Relaxed structures from a DFT study of interstitial S inside the layer in free-standing monolayer 1T-HfS2

They can include metastable forms and reference structures, such as a clean host or a free molecule. Learned potentials proposed many of the starting structures, and made any amorphous part.

A slab (Hf36S73), relaxed in r2SCAN+rVV10:
109
Lattice="21.7999 0 0 -10.8999 18.8793 0 0 0 19" pbc="T T F"
S 9.084 1.06 7.612
S 7.261 4.216 7.646
S 10.907 4.216 7.645
S -1.815 13.611 7.628
S -3.643 16.769 7.625
S 0.013 16.769 7.625
S 5.456 1.057 7.656
S 12.713 1.057 7.653
S 3.61 4.191 7.707
S 14.557 4.192 7.702
S -1.815 7.306 7.703
S 1.805 7.324 7.695
S 16.365 7.324 7.692
S 5.446 7.362 7.684
S 9.084 7.38 7.681
S 12.722 7.362 7.681
S -3.634 10.465 7.661
S 0.004 10.465 7.663
S 3.643 10.498 7.702
S 14.526 10.499 7.699
S -5.473 13.616 7.674
S 1.843 13.615 7.675
S -7.312 16.762 7.736
S 3.681 16.761 7.735
S 1.833 1.043 7.796
S 16.336 1.044 7.79
S -0.03 4.138 7.796
S 18.2 4.139 7.793
S 7.276 10.542 7.757
S 10.892 10.542 7.756
S 5.484 13.665 7.8
S 12.685 13.666 7.799
S 9.085 13.826 8.032
S 19.986 0.919 8.054
S 7.383 16.771 8.052
S 10.786 16.772 8.054
Hf -1.815 15.719 9.044
Hf 5.471 3.159 9.106
Hf 9.085 3.157 9.063
Hf 12.698 3.16 9.102
Hf 3.65 6.31 9.121
Hf 7.272 6.307 9.1
Hf 10.897 6.307 9.098
Hf 14.519 6.31 9.117
Hf -5.45 9.436 9.116
Hf -1.815 9.433 9.11
Hf 1.819 9.436 9.119
Hf 5.459 9.459 9.148
Hf 12.71 9.459 9.146
Hf -3.631 12.575 9.079
Hf 0.001 12.575 9.081
Hf -5.435 15.716 9.092
Hf 1.804 15.715 9.092
Hf -7.191 18.876 9.146
Hf -3.613 18.877 9.055
Hf -0.02 18.877 9.054
Hf 3.557 18.876 9.142
Hf 1.851 3.183 9.225
Hf 16.319 3.184 9.22
Hf -3.632 6.289 9.152
Hf 0.002 6.288 9.154
Hf 9.084 9.452 9.165
Hf 3.638 12.575 9.17
Hf 14.533 12.574 9.169
Hf 0.164 0.033 9.32
Hf 18.002 0.035 9.313
Hf 19.985 3.139 9.326
Hf 7.295 12.613 9.263
Hf 10.874 12.613 9.262
Hf -9.059 15.71 9.278
Hf 5.429 15.711 9.277
Hf 9.085 15.879 9.803
S 7.293 2.089 10.509
S 10.877 2.09 10.507
S 5.469 5.248 10.545
S 9.085 5.236 10.523
S 12.701 5.248 10.542
S -1.816 11.537 10.526
S -3.605 14.674 10.511
S -0.025 14.675 10.511
S -5.37 17.816 10.539
S -1.815 17.816 10.491
S 1.741 17.817 10.538
S 3.704 2.107 10.587
S 14.465 2.107 10.583
S -1.816 5.293 10.647
S 1.841 5.283 10.606
S 16.327 5.283 10.602
S -3.629 8.4 10.561
S -0.002 8.4 10.563
S 3.626 8.388 10.565
S 7.263 8.373 10.573
S 10.907 8.372 10.572
S 14.543 8.387 10.562
S -5.415 11.526 10.556
S 1.784 11.527 10.558
S 5.406 11.501 10.627
S 12.764 11.501 10.625
S -7.177 14.661 10.617
S 3.548 14.662 10.618
S 0.068 2.165 10.724
S 18.098 2.165 10.72
S 9.085 11.489 10.677
S -8.866 17.824 10.7
S 5.238 17.826 10.697
S 7.126 14.578 10.828
S 11.044 14.577 10.828
S 8.048 17.69 11.383
S 10.125 17.686 11.387

A slab (Hf36S73), relaxed in HSE06:
109
Lattice="21.8967 0 0 -10.9484 18.9631 0 0 0 19" pbc="T T F"
S 9.124 1.064 7.616
S 7.293 4.234 7.645
S 10.955 4.235 7.644
S -1.824 13.673 7.638
S -3.659 16.843 7.633
S 0.01 16.843 7.632
S 5.482 1.061 7.656
S 12.767 1.061 7.655
S 3.628 4.211 7.701
S 14.62 4.212 7.699
S -1.823 7.343 7.7
S 1.813 7.361 7.691
S 5.47 7.397 7.68
S 9.124 7.413 7.679
S 12.778 7.398 7.679
S 16.437 7.361 7.69
S -3.65 10.515 7.666
S 0.003 10.515 7.666
S 3.658 10.548 7.702
S 14.591 10.549 7.702
S -5.496 13.678 7.681
S 1.848 13.678 7.68
S -7.342 16.835 7.74
S 3.694 16.835 7.738
S 1.842 1.046 7.792
S 16.407 1.047 7.789
S -0.029 4.158 7.788
S 18.279 4.159 7.787
S 7.307 10.592 7.756
S 10.942 10.592 7.756
S 5.508 13.728 7.802
S 12.742 13.728 7.803
S 9.125 13.891 8.041
S 20.074 0.919 8.053
S 7.418 16.846 8.057
S 10.831 16.846 8.058
Hf 7.32 -0.002 9.057
Hf 10.927 -0.002 9.056
Hf 5.496 3.175 9.1
Hf 9.125 3.173 9.062
Hf 12.754 3.176 9.098
Hf -3.648 6.318 9.144
Hf 0.001 6.318 9.145
Hf 3.666 6.341 9.112
Hf 7.304 6.337 9.094
Hf 10.945 6.338 9.093
Hf 14.583 6.341 9.11
Hf -5.474 9.479 9.114
Hf -1.824 9.477 9.108
Hf 1.827 9.48 9.115
Hf 5.483 9.504 9.143
Hf 12.766 9.504 9.142
Hf -3.648 12.632 9.085
Hf 0.001 12.632 9.085
Hf -5.459 15.786 9.097
Hf -1.824 15.789 9.05
Hf 1.811 15.786 9.096
Hf -7.22 18.961 9.142
Hf 3.571 18.961 9.14
Hf 1.86 3.2 9.213
Hf 16.389 3.2 9.21
Hf 9.124 9.497 9.158
Hf 3.654 12.633 9.169
Hf 14.596 12.633 9.169
Hf 0.168 0.034 9.318
Hf 18.08 0.035 9.315
Hf 20.073 3.153 9.311
Hf 7.327 12.673 9.263
Hf 10.923 12.672 9.263
Hf -9.101 15.784 9.277
Hf 5.454 15.785 9.276
Hf 9.125 15.948 9.808
S 7.324 2.103 10.503
S 10.926 2.103 10.502
S 5.492 5.274 10.534
S 9.125 5.262 10.514
S 12.758 5.273 10.533
S -1.824 11.586 10.525
S -3.623 14.741 10.513
S -0.024 14.741 10.513
S -5.396 17.899 10.536
S -1.823 17.899 10.491
S 1.749 17.9 10.535
S 3.719 2.119 10.576
S 14.53 2.119 10.573
S -1.824 5.315 10.632
S 1.849 5.307 10.592
S 16.4 5.307 10.59
S -3.646 8.435 10.554
S -0.002 8.435 10.554
S 3.642 8.425 10.555
S 7.295 8.411 10.563
S 10.954 8.411 10.563
S 14.607 8.424 10.554
S -5.441 11.577 10.554
S 1.793 11.577 10.554
S 5.429 11.552 10.621
S 12.82 11.551 10.621
S -7.212 14.729 10.615
S 3.565 14.729 10.614
S 0.069 2.177 10.709
S 18.178 2.177 10.707
S 9.125 11.539 10.67
S -8.91 17.908 10.692
S 5.264 17.909 10.691
S 7.153 14.643 10.826
S 11.096 14.642 10.826
S 8.091 17.762 11.382
S 10.16 17.76 11.384

A slab (Hf36S73, charge +2), relaxed in HSE06:
109
Lattice="21.8967 0 0 -10.9484 18.9631 0 0 0 19" pbc="T T F"
S -0.903 2.617 7.373
S -0.032 10.51 8.532
S 3.655 10.515 8.524
S -1.855 13.684 8.525
S 1.821 13.685 8.503
S 5.484 13.682 8.524
S -0.017 16.868 8.524
S 3.645 16.877 8.532
S 5.472 1.041 8.623
S 9.114 1.066 8.58
S 12.756 1.09 8.572
S 7.289 4.207 8.614
S 10.946 4.222 8.624
S 1.746 7.321 8.61
S 5.447 7.341 8.593
S 9.109 7.364 8.617
S 12.769 7.365 8.649
S -3.701 10.513 8.574
S 7.294 10.525 8.584
S 10.939 10.535 8.618
S 14.579 10.514 8.626
S -5.501 13.678 8.582
S 9.128 13.716 8.594
S 12.764 13.689 8.616
S -7.301 16.844 8.623
S -3.667 16.853 8.567
S 7.295 16.932 8.61
S 1.851 1.026 8.724
S 16.435 1.088 8.656
S 20.255 1.16 8.67
S -0.011 3.984 8.671
S 3.616 4.139 8.674
S 14.613 4.218 8.673
S -1.859 7.328 8.657
S 16.415 7.341 8.673
S 10.985 16.903 8.675
S 18.305 4.168 8.81
Hf 1.847 9.521 9.936
Hf -0.013 12.647 9.928
Hf 5.44 15.745 9.935
Hf 1.803 15.792 9.927
Hf 14.504 0.005 9.978
Hf 9.127 3.159 10.047
Hf 3.639 6.303 10.022
Hf -1.887 9.541 9.979
Hf 5.471 9.469 10.011
Hf 9.108 9.478 10.035
Hf 3.637 12.637 9.953
Hf 7.297 12.632 10.011
Hf 14.59 12.621 10.05
Hf -3.666 12.651 9.993
Hf -5.455 15.77 10.02
Hf -1.824 15.789 9.957
Hf 9.123 15.802 10.022
Hf -3.622 18.944 10.019
Hf -0.027 18.954 9.991
Hf 5.526 3.153 10.061
Hf 12.741 3.173 10.074
Hf 16.362 3.18 10.144
Hf 7.288 6.32 10.051
Hf 10.924 6.326 10.068
Hf 14.558 6.332 10.112
Hf 18.189 6.345 10.145
Hf 12.745 9.481 10.069
Hf 16.385 9.484 10.075
Hf 10.933 12.633 10.052
Hf 12.794 15.743 10.063
Hf -7.206 18.897 10.077
Hf 1.957 3.037 10.235
Hf -0.053 6.522 10.159
Hf -10.786 18.892 10.235
Hf 7.088 18.89 10.158
Hf 20.001 3.189 10.413
S 1.731 5.24 11.418
S 3.609 8.43 11.417
S -1.815 11.602 11.411
S 1.81 11.589 11.379
S 5.441 11.595 11.411
S -3.621 14.732 11.431
S 0.006 14.733 11.377
S 3.631 14.743 11.379
S 7.266 14.764 11.417
S -1.806 17.875 11.43
S 1.807 17.876 11.409
S 9.089 17.986 11.418
S 7.319 2.079 11.48
S 10.933 2.074 11.468
S 14.55 2.061 11.499
S 5.444 5.268 11.478
S 9.098 5.259 11.485
S 12.739 5.259 11.517
S 7.266 8.432 11.463
S 10.916 8.433 11.491
S 14.577 8.443 11.518
S -3.645 8.473 11.501
S -0.01 8.519 11.482
S -5.464 11.599 11.47
S 9.093 11.595 11.464
S 12.756 11.596 11.487
S -7.276 14.728 11.481
S 10.922 14.757 11.479
S -5.413 17.862 11.488
S 5.379 17.854 11.481
S 3.747 2.036 11.575
S 18.188 2.041 11.612
S 0.032 2.076 11.627
S -1.809 5.333 11.613
S 16.387 5.275 11.573
S -9.024 17.842 11.575

A slab (Hf36S73, charge +1, net moment 1 μB), relaxed in HSE06:
109
Lattice="21.8967 0 0 -10.9484 18.9631 0 0 0 19" pbc="T T F"
S 11.91 16.302 7.493
S 10.224 17.276 7.936
S 1.774 1.076 8.446
S 12.852 13.56 8.436
S 9.078 13.73 8.443
S -7.139 16.858 8.44
S 5.497 1.073 8.5
S 19.941 1.14 8.529
S -0.065 4.247 8.528
S 3.644 4.238 8.497
S 1.796 7.393 8.542
S 5.458 7.384 8.531
S 7.275 10.527 8.495
S 10.942 10.505 8.497
S 3.619 10.55 8.542
S -5.433 13.674 8.547
S 5.412 13.736 8.526
S 7.159 16.926 8.528
S 9.119 1.069 8.593
S 12.739 1.08 8.631
S 16.352 1.094 8.619
S 7.293 4.224 8.553
S 10.932 4.224 8.602
S 14.558 4.23 8.63
S 18.175 4.245 8.597
S -1.868 7.389 8.583
S 9.112 7.374 8.552
S 12.758 7.371 8.591
S 16.393 7.372 8.608
S -3.659 10.527 8.59
S 14.61 10.488 8.556
S -0.026 10.55 8.577
S -1.823 13.709 8.591
S 1.79 13.727 8.583
S -3.603 16.87 8.559
S -0.013 16.884 8.61
S 3.585 16.904 8.597
Hf 10.934 12.636 9.847
Hf -8.965 15.713 9.824
Hf 3.649 0.016 9.853
Hf -0.081 0.148 9.899
Hf 1.817 3.206 9.878
Hf 7.254 12.626 9.875
Hf 8.955 15.798 9.897
Hf 7.289 0.015 10.002
Hf 18.17 0.045 10.031
Hf 5.458 3.172 9.96
Hf 9.097 3.179 10.021
Hf 20.003 3.23 9.992
Hf -0.022 6.345 9.977
Hf 3.632 6.341 9.96
Hf 7.278 6.334 9.982
Hf 10.92 6.336 10.019
Hf 18.214 6.347 10.044
Hf -1.834 9.488 10.023
Hf 1.804 9.493 9.985
Hf 5.448 9.487 9.959
Hf 9.106 9.491 9.958
Hf 12.755 9.483 9.999
Hf 16.418 9.472 10.034
Hf -7.26 12.584 9.954
Hf -3.633 12.633 10.009
Hf -0.01 12.647 10.022
Hf 3.618 12.649 9.976
Hf -5.403 15.798 9.958
Hf -1.819 15.812 10.035
Hf 1.785 15.819 10.044
Hf 5.38 15.827 9.991
Hf 10.92 0.022 10.06
Hf 14.545 0.032 10.071
Hf 12.733 3.184 10.068
Hf 16.369 3.19 10.071
Hf 14.564 6.335 10.058
S 10.958 14.87 11.123
S -9.224 17.841 11.125
S 3.595 2.082 11.326
S 9.119 11.65 11.322
S -7.286 14.741 11.338
S 9.137 17.902 11.314
S -0.019 2.117 11.356
S 7.245 2.121 11.426
S 1.81 5.246 11.376
S -1.831 5.286 11.446
S 5.439 5.271 11.395
S 9.08 5.293 11.442
S 0.001 8.427 11.434
S 3.642 8.433 11.403
S 7.279 8.457 11.395
S 10.91 8.469 11.424
S -5.482 11.592 11.444
S 1.827 11.589 11.434
S 5.487 11.613 11.374
S 12.726 11.642 11.364
S 3.631 14.745 11.446
S -3.655 14.753 11.447
S 7.281 14.759 11.353
S -5.542 17.924 11.369
S 10.898 2.131 11.485
S 14.558 2.13 11.507
S 18.23 2.131 11.467
S 12.728 5.3 11.484
S 16.396 5.296 11.493
S -3.657 8.441 11.474
S 14.562 8.461 11.464
S -1.829 11.591 11.46
S -0.015 14.749 11.475
S -1.87 17.924 11.466
S 1.787 17.918 11.494
S 5.445 17.912 11.466

A slab (Hf36S73, charge +1, net moment 1 μB), relaxed in HSE06:
109
Lattice="21.8967 0 0 -10.9484 18.9631 0 0 0 19" pbc="T T F"
S 18.413 4.112 7.093
S 5.473 1.047 8.948
S 9.125 1.046 8.945
S -5.479 13.677 8.948
S -1.816 13.676 8.943
S -7.306 16.839 8.95
S -3.649 16.842 8.933
S 0.008 16.837 8.941
S 1.817 1.045 8.973
S 12.78 1.039 8.965
S 16.428 1.06 9.025
S 20.07 1.08 9.039
S -0.035 4.184 9.04
S 3.649 4.211 8.971
S 7.301 4.208 8.965
S 10.952 4.209 8.97
S 14.626 4.177 9.031
S -1.84 7.345 9.029
S 1.814 7.349 9.001
S 12.796 7.348 9.001
S 16.46 7.347 9.034
S 5.475 7.359 8.985
S 9.136 7.359 8.986
S -3.645 10.515 8.969
S 0.017 10.514 8.964
S 3.655 10.513 8.981
S 7.306 10.517 8.982
S 10.957 10.513 8.987
S 14.594 10.514 8.973
S 1.838 13.674 8.956
S 5.485 13.681 8.98
S 9.126 13.683 8.984
S 12.769 13.677 8.967
S 3.663 16.831 8.962
S 10.941 16.838 8.971
S 7.304 16.859 8.999
S 18.21 4.219 9.061
Hf 5.491 3.145 10.397
Hf 9.113 3.143 10.395
Hf 12.724 3.143 10.399
Hf 1.878 3.151 10.4
Hf 3.662 6.316 10.427
Hf 7.304 6.31 10.415
Hf 10.949 6.311 10.429
Hf 14.6 6.306 10.447
Hf -1.79 9.515 10.395
Hf 1.841 9.469 10.423
Hf 5.484 9.468 10.416
Hf 9.127 9.466 10.418
Hf 12.77 9.466 10.43
Hf 16.402 9.511 10.402
Hf -3.645 12.643 10.376
Hf 0.011 12.641 10.389
Hf 3.658 12.624 10.408
Hf 7.304 12.621 10.415
Hf 10.949 12.623 10.416
Hf 14.596 12.639 10.398
Hf -5.468 15.79 10.37
Hf -1.826 15.789 10.365
Hf 1.819 15.773 10.387
Hf 5.481 15.774 10.421
Hf 9.123 15.775 10.426
Hf 12.784 15.776 10.398
Hf -7.286 18.942 10.379
Hf -3.648 18.944 10.368
Hf -0.011 18.938 10.372
Hf 3.625 18.896 10.393
Hf 10.972 18.902 10.399
Hf 0.015 6.314 10.458
Hf 7.3 18.935 10.455
Hf 16.291 3.047 10.559
Hf -1.696 3.074 10.579
Hf -3.627 6.468 10.564
S 3.664 2.082 11.831
S 7.301 2.08 11.822
S 10.934 2.076 11.828
S 5.482 5.243 11.842
S 9.125 5.241 11.841
S 7.304 8.411 11.85
S -5.467 11.595 11.831
S -1.82 11.597 11.826
S 1.823 11.583 11.836
S 5.476 11.574 11.846
S 9.129 11.573 11.85
S 12.785 11.58 11.843
S -7.286 14.741 11.824
S -3.646 14.742 11.807
S -0.006 14.739 11.816
S 3.642 14.734 11.834
S 10.961 14.735 11.842
S -9.107 17.89 11.831
S -5.467 17.892 11.809
S -1.829 17.89 11.805
S 1.807 17.881 11.823
S 14.517 2.034 11.9
S 0.072 2.053 11.907
S 18.246 2.113 11.881
S -1.839 5.246 11.886
S 1.839 5.242 11.861
S 12.775 5.238 11.857
S 16.471 5.225 11.851
S 0.001 8.432 11.858
S 3.656 8.415 11.855
S 10.954 8.411 11.858
S 14.612 8.42 11.858
S -3.637 8.512 11.904
S 7.301 14.731 11.854
S 5.46 17.887 11.855
S 9.14 17.891 11.859

A slab (Hf36S73), relaxed in HSE06:
109
Lattice="21.8967 0 0 -10.9484 18.9631 0 0 0 19" pbc="T T F"
S 20.464 0.074 7.628
S 19.423 1.863 7.613
S 16.253 1.116 8.182
S 7.281 16.664 8.185
S 1.922 1.012 8.301
S 0.03 4.293 8.279
S 18.134 4.386 8.299
S 11.056 16.665 8.324
S 3.609 16.826 8.34
S 5.522 1.042 8.423
S 12.717 1.068 8.396
S 3.696 4.224 8.366
S 14.534 4.268 8.396
S -1.851 7.432 8.407
S 1.852 7.405 8.393
S 5.489 7.366 8.445
S 3.656 10.52 8.437
S 5.47 13.632 8.383
S 9.153 13.605 8.398
S 1.814 13.68 8.435
S -7.255 16.793 8.442
S -0.017 16.848 8.448
S 9.117 1.052 8.464
S 7.308 4.21 8.459
S 10.923 4.228 8.465
S 9.126 7.365 8.488
S 12.751 7.385 8.5
S 16.367 7.429 8.462
S -3.67 10.549 8.491
S -0.003 10.548 8.452
S 7.311 10.494 8.452
S 10.955 10.502 8.501
S 14.583 10.525 8.518
S 12.801 13.62 8.48
S -5.47 13.668 8.506
S -1.832 13.69 8.486
S -3.637 16.839 8.48
Hf 18.375 0.066 9.197
Hf 1.821 3.148 9.685
Hf 16.397 3.162 9.727
Hf -1.878 3.317 9.67
Hf 5.488 15.832 9.747
Hf 9.119 15.77 9.737
Hf -10.831 18.824 9.701
Hf 12.768 3.145 9.849
Hf 3.647 6.311 9.847
Hf 0.017 6.363 9.767
Hf 18.207 6.379 9.844
Hf 7.29 12.633 9.838
Hf 1.838 15.802 9.849
Hf -7.246 18.945 9.803
Hf 3.69 18.947 9.752
Hf 5.473 3.151 9.865
Hf 9.123 3.151 9.904
Hf 7.295 6.311 9.9
Hf 10.941 6.308 9.933
Hf 14.577 6.318 9.912
Hf -1.822 9.499 9.884
Hf 1.835 9.497 9.872
Hf 5.472 9.473 9.883
Hf 9.115 9.468 9.927
Hf 16.411 9.49 9.943
Hf -3.638 12.64 9.938
Hf 0.013 12.645 9.899
Hf 10.94 12.614 9.92
Hf 3.665 12.652 9.854
Hf 12.812 15.724 9.879
Hf -5.449 15.784 9.916
Hf -1.807 15.799 9.915
Hf -3.622 18.952 9.906
Hf 0.025 18.959 9.875
Hf 12.762 9.468 9.963
Hf 14.608 12.614 9.956
S -0.119 2.038 10.943
S 18.305 1.995 10.941
S 5.647 18 10.969
S 9.054 18.001 10.954
S 3.583 2.102 11.22
S 14.649 2.089 11.21
S 1.788 5.209 11.2
S -1.837 5.274 11.193
S 3.694 14.771 11.249
S 7.31 14.784 11.208
S -9.119 17.886 11.228
S 7.278 2.105 11.325
S 10.965 2.099 11.317
S 5.441 5.247 11.303
S 12.774 5.233 11.334
S 16.435 5.213 11.26
S 9.105 5.251 11.349
S -3.641 8.428 11.333
S 0.009 8.398 11.281
S 3.639 8.402 11.299
S 7.276 8.413 11.34
S -1.801 11.58 11.346
S 1.845 11.583 11.311
S 5.479 11.592 11.298
S 9.095 11.592 11.331
S 0.035 14.754 11.324
S 10.907 14.769 11.277
S -5.486 17.919 11.316
S -1.806 17.913 11.335
S 1.879 17.919 11.257
S 10.929 8.41 11.377
S 14.598 8.406 11.375
S -5.46 11.583 11.387
S 12.759 11.582 11.382
S -7.287 14.737 11.36
S -3.631 14.751 11.363

A slab (Hf36S73), relaxed in HSE06:
109
Lattice="21.8967 0 0 -10.9484 18.9631 0 0 0 19" pbc="T T F"
S 20.072 2.153 7.27
S 20.071 0.633 8.624
S 0.171 4.369 8.583
S 18.075 4.368 8.583
S 1.857 1.014 8.691
S 16.389 1.014 8.694
S 5.508 1.062 8.748
S 3.705 4.247 8.727
S 14.543 4.246 8.728
S -1.825 7.433 8.749
S 9.124 1.062 8.778
S 12.74 1.061 8.75
S 7.313 4.236 8.787
S 10.934 4.235 8.788
S 1.857 7.427 8.775
S 5.493 7.402 8.812
S 9.123 7.396 8.826
S 12.754 7.401 8.81
S 16.39 7.426 8.774
S -3.656 10.549 8.825
S 0.007 10.55 8.827
S 3.66 10.545 8.846
S 14.587 10.544 8.842
S -5.475 13.677 8.833
S -1.824 13.683 8.831
S 1.826 13.677 8.838
S 5.47 13.661 8.846
S 9.123 13.664 8.839
S 12.776 13.661 8.842
S -7.283 16.817 8.788
S -3.643 16.843 8.799
S -0.005 16.842 8.801
S 3.634 16.817 8.792
S 7.249 16.784 8.793
S 10.996 16.784 8.791
S 7.302 10.542 8.857
S 10.944 10.541 8.856
Hf 20.072 3.113 9.571
Hf 3.707 0.004 10.146
Hf 1.828 3.181 10.088
Hf 16.418 3.181 10.091
Hf 7.314 0.002 10.212
Hf 10.933 0.002 10.214
Hf 14.54 0.004 10.15
Hf 5.477 3.18 10.201
Hf 9.123 3.172 10.225
Hf 12.77 3.18 10.203
Hf -3.632 6.317 10.169
Hf -0.017 6.318 10.17
Hf 3.642 6.332 10.202
Hf 7.298 6.327 10.246
Hf 10.949 6.327 10.246
Hf 14.605 6.332 10.201
Hf -1.825 9.481 10.239
Hf -5.463 15.792 10.24
Hf -1.825 15.794 10.241
Hf 1.813 15.792 10.244
Hf 5.454 15.762 10.245
Hf 9.124 15.801 10.208
Hf 12.793 15.761 10.24
Hf -10.797 18.928 10.217
Hf 7.147 18.928 10.219
Hf 1.822 9.47 10.259
Hf 5.473 9.481 10.28
Hf 9.124 9.48 10.286
Hf 12.774 9.481 10.277
Hf 16.426 9.47 10.256
Hf -7.288 12.626 10.289
Hf -3.648 12.635 10.273
Hf -0.002 12.635 10.276
Hf 3.638 12.626 10.294
Hf 7.3 12.637 10.301
Hf 10.948 12.637 10.298
S -0.113 2.173 11.344
S 18.36 2.173 11.345
S -1.825 5.108 11.384
S 9.124 17.993 11.526
S 3.621 2.116 11.572
S 7.292 2.109 11.64
S 10.954 2.11 11.642
S 14.626 2.117 11.575
S 1.813 5.235 11.593
S 16.434 5.236 11.593
S -9.064 17.92 11.649
S -5.475 17.93 11.638
S 1.825 17.931 11.642
S 5.462 5.26 11.651
S 9.124 5.261 11.674
S 12.785 5.26 11.651
S -3.646 8.399 11.657
S -0.004 8.398 11.658
S 3.644 8.403 11.687
S 7.297 8.415 11.708
S 10.951 8.415 11.706
S 14.603 8.404 11.685
S -5.467 11.58 11.71
S -1.826 11.577 11.7
S 1.816 11.579 11.713
S 5.472 11.583 11.727
S 9.124 11.587 11.73
S 12.776 11.583 11.723
S -7.282 14.755 11.697
S -3.645 14.759 11.689
S -0.006 14.76 11.691
S 3.633 14.755 11.702
S 7.307 14.774 11.692
S 10.942 14.773 11.69
S -1.826 17.921 11.659
S 5.415 17.921 11.653

A slab (Hf36S73), relaxed in HSE06:
109
Lattice="21.8967 0 0 -10.9484 18.9631 0 0 0 19" pbc="T T F"
S 20.071 1.622 7.658
S 6.806 16.572 7.655
S 11.438 16.573 7.655
S 2.117 1.224 7.807
S 16.127 1.223 7.806
S 9.122 13.355 7.806
S 9.121 17.911 7.884
S 5.596 1.087 8.205
S 12.647 1.087 8.204
S 3.738 4.307 8.204
S 14.505 4.307 8.204
S 0.061 4.4 8.153
S 18.182 4.4 8.153
S 7.263 10.413 8.205
S 10.98 10.413 8.205
S 5.344 13.55 8.154
S 12.899 13.55 8.154
S -7.11 16.82 8.153
S 3.456 16.82 8.153
S 9.121 1.061 8.315
S 7.331 4.235 8.294
S 10.912 4.235 8.293
S 9.122 7.337 8.294
S 5.477 7.373 8.315
S 12.766 7.373 8.315
S 1.833 7.434 8.362
S 16.41 7.434 8.361
S -1.827 7.456 8.373
S 3.602 10.499 8.362
S 14.641 10.499 8.362
S -5.407 13.657 8.373
S 1.753 13.657 8.373
S -3.596 16.837 8.361
S -0.058 16.837 8.361
S -3.631 10.548 8.458
S -0.022 10.548 8.458
S -1.827 13.673 8.458
Hf 0.212 0.124 8.824
Hf 18.031 0.124 8.826
Hf 9.122 15.557 8.82
Hf -1.827 3.189 9.465
Hf 1.856 3.234 9.496
Hf 16.387 3.235 9.495
Hf 7.251 12.578 9.497
Hf 10.992 12.579 9.497
Hf -9.102 15.791 9.464
Hf 5.449 15.791 9.464
Hf -7.222 18.957 9.497
Hf 3.568 18.957 9.496
Hf 7.317 -0.001 9.749
Hf 10.926 -0.001 9.748
Hf 5.486 3.17 9.685
Hf 12.757 3.17 9.684
Hf 3.656 6.341 9.749
Hf 14.587 6.341 9.748
Hf 5.46 9.467 9.749
Hf 9.122 9.467 9.686
Hf 12.783 9.467 9.749
Hf 9.122 3.168 9.754
Hf -3.646 6.337 9.75
Hf -0.007 6.336 9.75
Hf 7.302 6.32 9.754
Hf 10.941 6.32 9.754
Hf -7.286 12.641 9.751
Hf 3.633 12.641 9.751
Hf -5.467 15.792 9.75
Hf 1.813 15.792 9.75
Hf -5.47 9.487 9.852
Hf -1.827 9.487 9.904
Hf 1.817 9.487 9.853
Hf -3.648 12.642 9.903
Hf -0.005 12.642 9.904
Hf -1.827 15.797 9.852
S 9.122 17.909 9.964
S 0.018 1.914 10.651
S 18.225 1.914 10.652
S 7.475 14.831 10.651
S 10.768 14.831 10.651
S -9.284 18.025 10.653
S 5.63 18.025 10.653
S 3.595 2.078 10.969
S 14.648 2.078 10.968
S 9.122 11.651 10.97
S -1.827 5.192 11.096
S 1.831 5.175 11.107
S 16.412 5.175 11.106
S 5.557 11.629 11.108
S 12.686 11.629 11.108
S -7.367 14.789 11.096
S 3.714 14.789 11.096
S -5.553 17.965 11.107
S 1.899 17.965 11.107
S 7.276 2.122 11.165
S 10.968 2.122 11.164
S 5.474 5.243 11.165
S 12.77 5.243 11.164
S 9.122 5.269 11.195
S 3.686 8.407 11.231
S 7.319 8.441 11.165
S 10.924 8.441 11.165
S 14.557 8.407 11.23
S -1.827 17.956 11.23
S -3.671 8.387 11.278
S 0.017 8.387 11.278
S -5.522 11.595 11.278
S -1.827 11.59 11.345
S 1.869 11.595 11.278
S -3.678 14.788 11.278
S 0.025 14.788 11.277
